Relaxed structures: P-4m2 InGaP2(100) [zincblende (110)] on P4/nmm LaOBr(001)

3 cells of InGaP2(100) on 4 of LaOBr(001), with [001] along [110]; the film is strained by +2.6% and −2.0% in the plane and −0.6% along its normal. The learned potential PET-MAD placed the film on the substrate, for up to three pairs of terminations. DFT then relaxed up to 6 Å on each side of the interface, with the rest of the substrate held and the rest of the film rigid, and the same atoms of each slab alone.

The interface (24 Br, 18 Ga, 18 In, 24 La, 24 O and 36 P atoms), relaxed in r2SCAN+rVV10:
144
Lattice="4.1433 4.1433 0 -8.2866 8.2866 0 0 0 60.48" pbc="T T F"
Br -2.073 4.146 7.523
Br 2.07 4.146 7.523
Br -6.216 8.29 7.523
Br -2.073 8.29 7.523
La 0.003 2.072 9.111
La -4.14 6.215 9.111
La 0.003 6.215 9.111
La -4.14 10.358 9.111
O -2.067 2.072 10.305
O -4.136 4.145 10.308
O 0.007 4.145 10.308
O -6.21 6.216 10.305
O -2.067 6.216 10.305
O -8.28 8.289 10.308
O -4.136 8.289 10.308
O -6.21 10.359 10.305
La -2.071 4.146 11.508
La 2.073 4.146 11.508
La -6.214 8.289 11.508
La -2.071 8.289 11.508
Br 0 2.072 13
Br -4.143 6.215 13
Br 0 6.215 13
Br -4.143 10.358 13
Br -2.072 4.143 15.025
Br 2.072 4.143 15.025
Br -6.215 8.287 15.025
Br -2.072 8.287 15.025
La 0 2.072 16.518
La -4.143 6.215 16.518
La 0 6.215 16.518
La -4.143 10.358 16.518
O 0 0 17.713
O -2.072 2.072 17.713
O 2.072 2.072 17.713
O -4.143 4.143 17.713
O 0 4.143 17.713
O -6.215 6.215 17.713
O -2.072 6.215 17.713
O -4.143 8.287 17.713
La -2.072 4.143 18.907
La 2.072 4.143 18.907
La -6.215 8.287 18.907
La -2.072 8.287 18.907
Br 0 2.072 20.401
Br -4.143 6.215 20.401
Br 0 6.215 20.401
Br -4.143 10.358 20.401
Br -2.072 4.143 22.426
Br 2.072 4.143 22.426
Br -6.215 8.287 22.426
Br -2.072 8.287 22.426
La 0.001 2.07 23.916
La -4.143 6.217 23.926
La -0.001 6.215 23.897
La -4.143 10.356 23.91
O -0.002 4.148 25.096
O -2.069 6.22 25.112
O 2.063 6.215 25.076
O -4.143 8.292 25.128
O -0.004 8.283 25.096
O -6.207 10.352 25.113
O -2.078 10.358 25.115
O -4.139 12.419 25.095
La -2.072 4.138 26.295
La 2.068 4.149 26.279
La -6.22 8.286 26.307
La -2.065 8.283 26.296
Br -0.072 2.046 27.775
Br -4.152 6.157 27.842
Br 0.076 6.234 27.87
Br -4.132 10.432 27.93
P 1.227 2.671 30.937
P -1.609 5.369 30.927
P -4.352 8.171 30.921
In 0.785 5.043 31.446
In -4.678 10.564 31.426
In -1.978 7.755 31.455
Ga 0.394 1.856 32.988
P -1.959 2.26 33.006
Ga -2.401 4.592 33.007
P -4.743 5.008 33.008
Ga -5.136 7.361 32.995
P -7.469 7.799 33.005
P 1.3 2.759 35.017
In 1.06 5.278 35.017
P -1.465 5.518 35.013
In -1.71 8.037 35.027
P -4.227 8.283 35.015
In -4.464 10.81 35.009
Ga 0.368 1.827 36.99
P -1.967 2.251 36.99
Ga -2.395 4.589 36.99
P -4.73 5.013 36.99
Ga -5.157 7.351 36.99
P -7.492 7.776 36.99
P 1.304 2.773 38.971
In 1.054 5.286 38.971
P -1.459 5.535 38.971
In -1.708 8.048 38.971
P -4.221 8.298 38.971
In -4.47 10.81 38.971
Ga 0.368 1.827 40.952
P -1.967 2.251 40.953
Ga -2.395 4.589 40.952
P -4.73 5.013 40.953
Ga -5.157 7.351 40.952
P -7.492 7.776 40.953
P 1.304 2.773 42.933
In 1.054 5.286 42.933
P -1.459 5.535 42.933
In -1.708 8.048 42.933
P -4.221 8.298 42.933
In -4.47 10.81 42.933
Ga 0.368 1.827 44.914
P -1.967 2.251 44.915
Ga -2.395 4.589 44.914
P -4.73 5.013 44.915
Ga -5.157 7.351 44.914
P -7.492 7.776 44.915
P 1.304 2.773 46.895
In 1.054 5.286 46.896
P -1.459 5.535 46.895
In -1.708 8.048 46.896
P -4.221 8.298 46.895
In -4.47 10.81 46.896
Ga 0.352 1.813 48.84
Ga -2.41 4.575 48.84
Ga -5.172 7.338 48.84
P -1.991 2.232 48.906
P -4.753 4.995 48.906
P -7.515 7.757 48.906
P 1.32 2.778 50.802
P -1.442 5.54 50.802
P -4.204 8.303 50.802
In 1.069 5.288 50.977
In -1.694 8.05 50.977
In -4.456 10.812 50.977
Ga 0.108 1.567 52.382
Ga -2.654 4.33 52.382
Ga -5.417 7.092 52.382
P -2.034 2.188 53.081
P -4.796 4.95 53.081
P -7.558 7.712 53.081

The strained slab of P-4m2 InGaP2(100) [zincblende (110)] alone (18 Ga, 18 In and 36 P atoms), relaxed in r2SCAN+rVV10:
72
Lattice="4.1433 4.1433 0 -8.2866 8.2866 0 0 0 35.84" pbc="T T F"
P 1.176 2.64 6.829
P -1.586 5.403 6.829
P -4.349 8.165 6.83
In 0.783 5.01 7.401
In -1.979 7.772 7.401
In -4.741 10.534 7.401
Ga 0.376 1.839 8.909
P -1.968 2.258 8.94
Ga -2.386 4.602 8.909
P -4.729 5.021 8.94
Ga -5.148 7.364 8.909
P -7.492 7.783 8.94
P 1.295 2.761 10.938
P -1.467 5.524 10.938
P -4.229 8.286 10.939
In 1.056 5.285 10.958
In -1.705 8.047 10.958
In -4.468 10.809 10.958
Ga 0.371 1.838 12.925
P -1.964 2.263 12.925
Ga -2.391 4.6 12.925
P -4.726 5.025 12.925
Ga -5.154 7.362 12.925
P -7.489 7.787 12.925
P 1.307 2.785 14.906
In 1.058 5.298 14.906
P -1.455 5.547 14.906
In -1.705 8.06 14.906
P -4.218 8.309 14.906
In -4.467 10.822 14.906
Ga 0.371 1.838 16.887
P -1.964 2.263 16.887
Ga -2.391 4.6 16.887
P -4.726 5.025 16.887
Ga -5.154 7.362 16.887
P -7.489 7.787 16.887
P 1.307 2.785 18.868
In 1.058 5.298 18.868
P -1.455 5.547 18.868
In -1.705 8.06 18.868
P -4.218 8.309 18.868
In -4.467 10.822 18.868
Ga 0.371 1.838 20.849
P -1.964 2.263 20.85
Ga -2.391 4.6 20.849
P -4.726 5.025 20.85
Ga -5.154 7.362 20.849
P -7.489 7.787 20.85
P 1.307 2.785 22.83
In 1.058 5.298 22.83
P -1.455 5.547 22.83
In -1.705 8.06 22.83
P -4.218 8.309 22.83
In -4.467 10.822 22.83
Ga 0.355 1.825 24.775
P -1.987 2.244 24.841
Ga -2.407 4.587 24.775
P -4.75 5.006 24.841
Ga -5.169 7.349 24.775
P -7.512 7.768 24.841
P 1.324 2.79 26.737
P -1.439 5.552 26.737
P -4.201 8.314 26.737
In 1.072 5.299 26.912
In -1.69 8.062 26.912
In -4.453 10.824 26.912
Ga 0.111 1.579 28.317
Ga -2.651 4.341 28.317
Ga -5.413 7.103 28.317
P -2.031 2.199 29.015
P -4.793 4.961 29.015
P -7.555 7.724 29.015

The interface (24 Br, 18 Ga, 18 In, 24 La, 24 O and 36 P atoms), relaxed in r2SCAN+rVV10:
144
Lattice="4.1433 4.1433 0 -8.2866 8.2866 0 0 0 60.48" pbc="T T F"
Br -2.073 4.146 7.446
Br 2.07 4.146 7.446
Br -6.216 8.29 7.446
Br -2.073 8.29 7.446
La 0.003 2.072 9.034
La -4.14 6.215 9.034
La 0.003 6.215 9.034
La -4.14 10.358 9.034
O -2.067 2.072 10.229
O -4.136 4.145 10.231
O 0.007 4.145 10.231
O -6.21 6.216 10.229
O -2.067 6.216 10.229
O -8.28 8.289 10.231
O -4.136 8.289 10.231
O -6.21 10.359 10.229
La -2.071 4.146 11.432
La 2.073 4.146 11.432
La -6.214 8.289 11.432
La -2.071 8.289 11.432
Br 0 2.072 12.923
Br -4.143 6.215 12.923
Br 0 6.215 12.923
Br -4.143 10.358 12.923
Br -2.072 4.143 14.948
Br 2.072 4.143 14.948
Br -6.215 8.287 14.948
Br -2.072 8.287 14.948
La 0 2.072 16.442
La -4.143 6.215 16.442
La 0 6.215 16.442
La -4.143 10.358 16.442
O 0 0 17.636
O -2.072 2.072 17.636
O 2.072 2.072 17.636
O -4.143 4.143 17.636
O 0 4.143 17.636
O -6.215 6.215 17.636
O -2.072 6.215 17.636
O -4.143 8.287 17.636
La -2.072 4.143 18.831
La 2.072 4.143 18.831
La -6.215 8.287 18.831
La -2.072 8.287 18.831
Br 0 2.072 20.324
Br -4.143 6.215 20.324
Br 0 6.215 20.324
Br -4.143 10.358 20.324
Br -2.072 4.143 22.349
Br 2.072 4.143 22.349
Br -6.215 8.287 22.349
Br -2.072 8.287 22.349
La -0.001 2.067 23.837
La -4.146 6.213 23.835
La -0.002 6.212 23.844
La -4.143 10.357 23.853
O 0.002 4.131 25.018
O -6.214 6.215 25.05
O -2.082 6.214 25.016
O 2.076 6.207 25.034
O -4.146 8.283 25.039
O -0.006 8.289 25.033
O -6.217 10.354 25.041
O -8.285 8.287 25.051
La -2.073 4.141 26.211
La 2.066 4.14 26.232
La -6.214 8.286 26.229
La -2.074 8.281 26.231
Br -0.051 6.167 27.707
Br 0.002 2.133 27.829
Br -4.079 6.216 27.824
Br -4.165 10.329 27.802
P 3.643 4.288 30.859
P 0.943 7.093 30.893
P -1.866 9.792 30.86
Ga -6.648 7.789 31.549
Ga -1.075 2.293 31.579
Ga -3.861 5.074 31.578
In 2.637 3.244 32.97
In -0.125 6.027 32.962
In -2.909 8.787 32.971
P 0.136 3.518 33.148
P -2.634 6.285 33.147
P -5.423 9.015 33.124
P 3.714 4.338 35.036
P 0.951 7.104 35.038
P -1.815 9.866 35.036
Ga -0.85 2.54 35.101
Ga -3.612 5.303 35.102
Ga -6.376 8.063 35.102
In 2.614 3.244 37.051
P 0.101 3.493 37.05
In -0.149 6.006 37.051
P -2.662 6.255 37.05
In -2.911 8.768 37.051
P -5.424 9.018 37.05
Ga -0.836 2.546 39.032
P 3.735 4.352 39.032
Ga -3.598 5.309 39.032
P 0.973 7.114 39.032
Ga -6.36 8.071 39.032
P -1.79 9.877 39.032
In 2.614 3.244 41.013
P 0.101 3.493 41.013
In -0.149 6.006 41.013
P -2.662 6.255 41.013
In -2.911 8.768 41.013
P -5.424 9.018 41.013
Ga -0.836 2.546 42.994
P 3.735 4.352 42.994
Ga -3.598 5.309 42.994
P 0.973 7.114 42.994
Ga -6.36 8.071 42.994
P -1.79 9.877 42.994
In 2.614 3.244 44.975
P 0.101 3.493 44.975
In -0.149 6.006 44.975
P -2.662 6.255 44.975
In -2.911 8.768 44.975
P -5.424 9.018 44.975
Ga -0.836 2.546 46.956
P 3.735 4.352 46.956
Ga -3.598 5.309 46.956
P 0.973 7.114 46.956
Ga -6.36 8.071 46.956
P -1.79 9.877 46.956
In 2.61 3.228 48.911
P 0.085 3.464 48.945
In -0.152 5.99 48.911
P -2.677 6.226 48.945
In -2.914 8.752 48.911
P -5.439 8.988 48.945
P 3.727 4.335 50.937
P 0.965 7.097 50.937
P -1.797 9.859 50.937
Ga -0.838 2.531 50.969
Ga -3.6 5.293 50.969
Ga -6.362 8.056 50.969
In 2.335 2.949 52.474
In -0.428 5.711 52.474
In -3.19 8.474 52.474
P -0.031 3.345 53.057
P -2.793 6.107 53.057
P -5.555 8.869 53.057

The strained slab of P-4m2 InGaP2(100) [zincblende (110)] alone (18 Ga, 18 In and 36 P atoms), relaxed in r2SCAN+rVV10:
72
Lattice="4.1433 4.1433 0 -8.2866 8.2866 0 0 0 35.84" pbc="T T F"
P 3.661 4.293 6.814
P 0.899 7.055 6.814
P -1.863 9.817 6.814
Ga -1.112 2.281 7.534
Ga -3.874 5.043 7.534
Ga -6.637 7.805 7.534
In 2.623 3.254 8.92
In -0.139 6.017 8.92
In -2.901 8.779 8.92
P 0.113 3.507 9.101
P -2.649 6.269 9.101
P -5.412 9.031 9.101
P 3.707 4.339 10.993
P 0.945 7.101 10.993
P -1.818 9.863 10.993
Ga -0.856 2.538 11.064
Ga -3.618 5.301 11.064
Ga -6.38 8.063 11.064
In 2.608 3.244 13.01
P 0.095 3.494 13.009
In -0.154 6.006 13.01
P -2.667 6.256 13.009
In -2.916 8.769 13.01
P -5.429 9.018 13.009
Ga -0.841 2.547 14.99
P 3.729 4.353 14.991
Ga -3.603 5.309 14.99
P 0.967 7.115 14.991
Ga -6.365 8.071 14.99
P -1.795 9.877 14.991
In 2.608 3.244 16.972
P 0.095 3.494 16.971
In -0.154 6.006 16.972
P -2.667 6.256 16.971
In -2.916 8.769 16.972
P -5.429 9.018 16.971
Ga -0.841 2.547 18.953
P 3.729 4.353 18.953
Ga -3.603 5.309 18.953
P 0.967 7.115 18.953
Ga -6.365 8.071 18.953
P -1.795 9.877 18.953
In 2.608 3.244 20.934
P 0.095 3.494 20.933
In -0.154 6.006 20.934
P -2.667 6.256 20.933
In -2.916 8.769 20.934
P -5.429 9.018 20.933
Ga -0.841 2.547 22.915
P 3.729 4.353 22.915
Ga -3.603 5.309 22.915
P 0.967 7.115 22.915
Ga -6.365 8.071 22.915
P -1.795 9.877 22.915
In 2.605 3.228 24.87
P 0.079 3.464 24.904
In -0.157 5.99 24.87
P -2.683 6.226 24.904
In -2.92 8.753 24.87
P -5.445 8.989 24.904
Ga -0.844 2.532 26.927
P 3.722 4.335 26.896
Ga -3.606 5.294 26.927
P 0.96 7.097 26.896
Ga -6.368 8.056 26.927
P -1.803 9.86 26.896
In 2.329 2.95 28.433
In -0.433 5.712 28.433
In -3.195 8.474 28.433
P -0.036 3.345 29.015
P -2.798 6.107 29.015
P -5.561 8.87 29.015
